Relaxed surfaces of Sr2MnO4 (I4/mmm)

Miller indices refer to the conventional cell with roughly a = 3.8 Å, c = 12.4 Å. A slab's termination, or an adsorbate's site, needn't be the most stable one. Unless it was free, the lattice is the bulk crystal's, which may come from another functional.

A (001) slab (4 Mn, 16 O and 8 Sr atoms), relaxed in r2SCAN:
28
Lattice="5.3469 0 0 0 5.347 0 0 0 25.525" pbc="T T F"
O 0 0 7.708
O 2.673 2.674 7.708
Sr 2.673 0 7.854
Sr 0 2.674 7.854
Mn 0 0 9.623
O 1.337 1.337 9.623
O 4.01 1.337 9.623
Mn 2.673 2.674 9.623
O 1.337 4.01 9.623
O 4.01 4.01 9.623
Sr 2.673 0 11.447
Sr 0 2.674 11.447
O 0 0 11.577
O 2.673 2.674 11.577
O 2.673 0 13.948
O 0 2.674 13.948
Sr 0 0 14.078
Sr 2.673 2.674 14.078
Mn 2.673 0 15.902
O 1.337 1.337 15.902
O 4.01 1.337 15.902
Mn 0 2.674 15.902
O 1.337 4.01 15.902
O 4.01 4.01 15.902
Sr 0 0 17.671
Sr 2.673 2.674 17.671
O 2.673 0 17.817
O 0 2.674 17.817

A (110) slab (4 Mn, 16 O and 8 Sr atoms), relaxed in r2SCAN:
28
Lattice="5.347 0 0 -2.6735 6.2473 0 0 0 26.0938" pbc="T T F"
O 4.189 0 7.932
Sr -0.002 1.872 9.036
O 2.639 1.885 9.048
O -0.034 4.362 9.048
Sr 2.672 4.375 9.036
Mn 2.886 0 9.076
O 1.179 0 10.245
O 3.875 0 10.543
Mn 0.028 0 11.688
Sr 2.64 1.808 11.726
O -0.015 1.948 11.683
O 2.659 4.299 11.683
Sr -0.033 4.44 11.726
O 1.382 0 12.953
O 4.055 0 13.14
Mn 2.701 0 14.405
Sr -0.033 1.808 14.366
O 2.659 1.948 14.411
O -0.015 4.299 14.411
Sr 2.64 4.44 14.366
O 1.201 0 15.55
O 3.852 0 15.848
Mn 0.212 0 17.017
O -0.035 1.885 17.045
O 2.639 4.362 17.045
Sr 2.672 1.872 17.057
Sr -0.002 4.375 17.057
O 1.515 0 18.162

A (100) slab (12 Mn, 48 O and 24 Sr atoms), relaxed in r2SCAN:
84
Lattice="7.5617 0 0 0 12.4945 0 0 0 24.8522" pbc="T T F"
O 0.001 0 7.553
O 3.782 0 7.553
Sr 1.89 1.908 7.771
Sr 5.671 1.908 7.771
O 0.001 6.247 7.75
O 3.781 6.247 7.75
Sr 1.89 10.587 7.771
Sr 5.671 10.587 7.771
O 1.891 4.335 7.879
O 5.672 4.335 7.879
Mn 1.89 6.247 7.898
Mn 5.671 6.247 7.898
O 1.891 8.16 7.879
O 5.672 8.16 7.879
Mn 0 0 9.417
Mn 3.781 0 9.417
O 0 1.939 9.444
O 3.781 1.939 9.444
O 0 10.556 9.444
O 3.781 10.556 9.444
O 1.891 0 9.48
O 5.671 0 9.48
Sr 0 4.467 9.58
Sr 3.781 4.467 9.58
Sr 0 8.028 9.58
Sr 3.781 8.028 9.58
O 1.891 6.247 9.687
O 5.671 6.247 9.687
O 0 0 11.399
O 3.781 0 11.399
Sr 1.89 1.803 11.455
Sr 5.671 1.803 11.455
Sr 1.89 10.692 11.455
Sr 5.671 10.692 11.455
O 1.891 4.306 11.576
O 5.671 4.306 11.576
O 0 6.247 11.561
Mn 1.891 6.247 11.598
O 3.781 6.247 11.561
Mn 5.671 6.247 11.598
O 1.891 8.189 11.576
O 5.671 8.189 11.576
Mn 0 0 13.254
O 1.89 0 13.291
Mn 3.781 0 13.254
O 5.671 0 13.291
O 0 1.941 13.276
O 3.781 1.941 13.276
O 0 10.553 13.276
O 3.781 10.553 13.276
Sr 0 4.444 13.397
Sr 3.781 4.444 13.397
Sr 0 8.05 13.397
Sr 3.781 8.05 13.397
O 1.89 6.247 13.454
O 5.671 6.247 13.454
O 0 0 15.165
O 3.781 0 15.165
Sr 1.89 1.781 15.272
Sr 5.671 1.781 15.272
Sr 1.89 10.714 15.272
Sr 5.671 10.714 15.272
O 1.89 4.309 15.408
O 5.671 4.309 15.408
O 0 6.247 15.372
Mn 1.89 6.247 15.435
O 3.781 6.247 15.372
Mn 5.671 6.247 15.435
O 1.89 8.186 15.408
O 5.671 8.186 15.408
Mn 0 0 16.955
Mn 3.781 0 16.955
O 0 1.913 16.973
O 3.78 1.913 16.973
O 0 10.582 16.973
O 3.78 10.582 16.973
O 1.89 0 17.102
O 5.671 0 17.102
Sr 0 4.34 17.082
Sr 3.781 4.34 17.082
Sr 0 8.155 17.082
Sr 3.781 8.155 17.082
O 1.89 6.247 17.299
O 5.67 6.247 17.299

A (310) slab (10 Mn, 40 O and 20 Sr atoms), relaxed in r2SCAN with the first 26 atoms held:
70
Lattice="8.6467 0 0 -0.3807 8.6383 0 0 0 27.3563" pbc="T T F"
Sr 7.344 1.246 11.885
O 5.534 2.979 11.885
Mn 4.133 4.319 11.885
O 2.732 5.66 11.885
Sr 0.922 7.392 11.885
O 2.893 3.023 12.483
O 7.026 7.342 12.483
O 3.054 0.387 13.08
Mn 1.653 1.728 13.08
O 0.252 3.068 13.08
Sr 7.088 4.8 13.08
Sr 4.484 7.293 13.08
O 0.413 0.432 13.678
O 4.546 4.751 13.678
O 6.419 0.477 14.276
Sr 4.609 2.209 14.276
Sr 2.004 4.701 14.276
O 0.193 6.434 14.276
Mn 7.439 7.774 14.276
O 2.066 2.159 14.874
O 6.199 6.479 14.874
Sr 8.171 2.11 15.472
O 6.36 3.842 15.472
Mn 4.959 5.183 15.472
O 3.559 6.523 15.472
Sr 1.748 8.256 15.472
O 0.222 0.232 7.755
O 4.723 2.636 7.974
O 2.425 4.835 7.974
Sr 6.584 0.501 8.347
Mn 3.173 3.316 8.306
Sr 0.21 6.6 8.347
O 2.025 2.116 8.824
O 6.221 6.501 8.818
Mn 0.77 0.805 9.359
O 7.985 2.154 9.521
O 1.801 8.072 9.521
Sr 6.267 3.957 9.56
Sr 3.677 6.435 9.56
O 3.748 3.917 10.104
O 7.842 8.195 10.13
O 8.041 5.545 10.575
Mn 6.608 6.906 10.588
O 5.186 8.278 10.575
Sr 3.694 1.305 10.732
Sr 1.141 3.747 10.732
O 1.251 1.308 11.287
O 5.38 5.622 11.266
O 3.734 3.902 16.129
O 7.884 8.239 16.067
O 3.89 1.238 16.732
O 1.066 3.941 16.732
Sr 7.941 5.686 16.71
Sr 5.331 8.184 16.71
Mn 2.481 2.593 16.77
O 5.422 5.667 17.208
O 1.252 1.308 17.383
Mn 8.206 8.576 17.784
O 7.357 1.398 17.911
O 1.073 7.412 17.911
Sr 5.415 3.136 17.965
Sr 2.894 5.547 17.965
O 2.823 2.95 18.531
O 7.097 7.417 18.485
Sr 3.074 0.374 18.887
Sr 0.238 3.087 18.887
O 7.181 4.709 18.889
Mn 5.759 6.018 18.938
O 4.388 7.382 18.889
O 4.673 4.884 19.623

A (310) slab (10 Mn, 40 O and 20 Sr atoms), relaxed in r2SCAN with the first 28 atoms held:
70
Lattice="8.6467 0 0 -0.3807 8.6383 0 0 0 26.7585" pbc="T T F"
O 3.054 0.387 11.287
Mn 1.653 1.728 11.287
O 0.252 3.068 11.287
Sr 7.088 4.8 11.287
Sr 4.484 7.293 11.287
O 0.413 0.432 11.885
O 4.546 4.751 11.885
O 6.419 0.477 12.483
Sr 4.609 2.209 12.483
Sr 2.004 4.701 12.483
O 0.193 6.434 12.483
Mn 7.439 7.774 12.483
O 2.066 2.159 13.08
O 6.199 6.479 13.08
Sr 8.171 2.11 13.678
O 6.36 3.842 13.678
Mn 4.959 5.183 13.678
O 3.559 6.523 13.678
Sr 1.748 8.256 13.678
O 3.72 3.887 14.276
O 7.853 8.206 14.276
O 3.88 1.251 14.874
Mn 2.48 2.591 14.874
O 1.079 3.932 14.874
Sr 7.915 5.664 14.874
Sr 5.31 8.157 14.874
O 1.24 1.296 15.472
O 5.373 5.615 15.472
Mn 0.693 0.724 7.746
O 8.256 2.243 7.655
O 1.877 8.346 7.655
Sr 6.372 3.781 7.861
Sr 3.497 6.533 7.861
O 3.672 3.837 8.206
O 7.75 8.099 8.171
O 7.895 5.424 8.836
Mn 6.577 6.873 8.84
O 5.071 8.127 8.836
Sr 3.752 1.299 8.97
Sr 1.133 3.805 8.97
O 5.303 5.542 9.313
O 1.281 1.339 9.519
O 5.541 2.929 9.993
Mn 4.103 4.288 9.984
O 2.682 5.664 9.993
Sr 7.33 1.153 10.082
Sr 0.829 7.374 10.082
O 2.897 3.028 10.686
O 7.024 7.341 10.737
O 7.228 1.376 16.143
Sr 5.483 3.187 16.105
Sr 2.942 5.618 16.105
O 1.057 7.282 16.143
Mn 8.247 8.619 16.126
O 7.019 7.336 16.588
O 2.912 3.043 16.685
Sr 2.902 0.446 17.234
Sr 0.318 2.919 17.234
O 7.326 4.782 17.274
O 4.455 7.529 17.274
Mn 5.831 6.093 17.492
O 4.697 4.909 17.817
O 0.315 0.329 17.9
Sr 6.426 0.399 18.345
Sr 0.116 6.437 18.345
Mn 3.134 3.275 18.43
O 4.634 2.365 18.488
O 2.158 4.733 18.488
O 2.075 2.169 19.009
O 6.396 6.684 18.985

A (101) slab (6 Mn, 24 O and 12 Sr atoms), relaxed in r2SCAN with the first 20 atoms held:
42
Lattice="6.7953 0 0 2.1037 7.2632 0 0 0 25.6949" pbc="T T F"
O 2.909 1.125 10.757
O 3.961 4.757 10.757
Mn 4.692 0.609 11.319
O 5.217 2.425 11.319
Mn 5.743 4.241 11.319
O 6.269 6.057 11.319
O 6.474 0.093 11.88
O 7.526 3.724 11.88
Sr 3.034 3.057 12.606
Sr 4.086 6.689 12.606
O 4.166 0.761 13.128
O 5.217 4.393 13.128
Sr 6.349 2.097 13.65
Sr 7.401 5.729 13.65
O 1.857 1.43 14.376
O 2.909 5.062 14.376
Mn 3.64 0.914 14.938
O 4.166 2.729 14.938
Mn 4.692 4.545 14.938
O 5.217 6.361 14.938
O 6.319 2.106 7.503
O 7.37 5.738 7.503
Mn 6.147 0.188 7.697
Mn 7.199 3.819 7.697
O 1.929 3.377 8.455
O 2.981 7.009 8.455
Sr 4.15 2.734 9.051
Sr 5.201 6.366 9.051
O 5.133 0.482 9.476
O 6.185 4.113 9.476
Sr 0.619 1.789 10.059
Sr 1.671 5.42 10.059
O 5.441 0.391 15.491
O 6.493 4.022 15.491
Sr 2.025 3.351 16.257
Sr 3.077 6.982 16.257
O 3.213 1.039 16.772
O 4.265 4.671 16.772
Sr 5.312 2.395 17.1
Sr 6.363 6.026 17.1
O 0.679 1.774 17.663
O 1.731 5.406 17.663
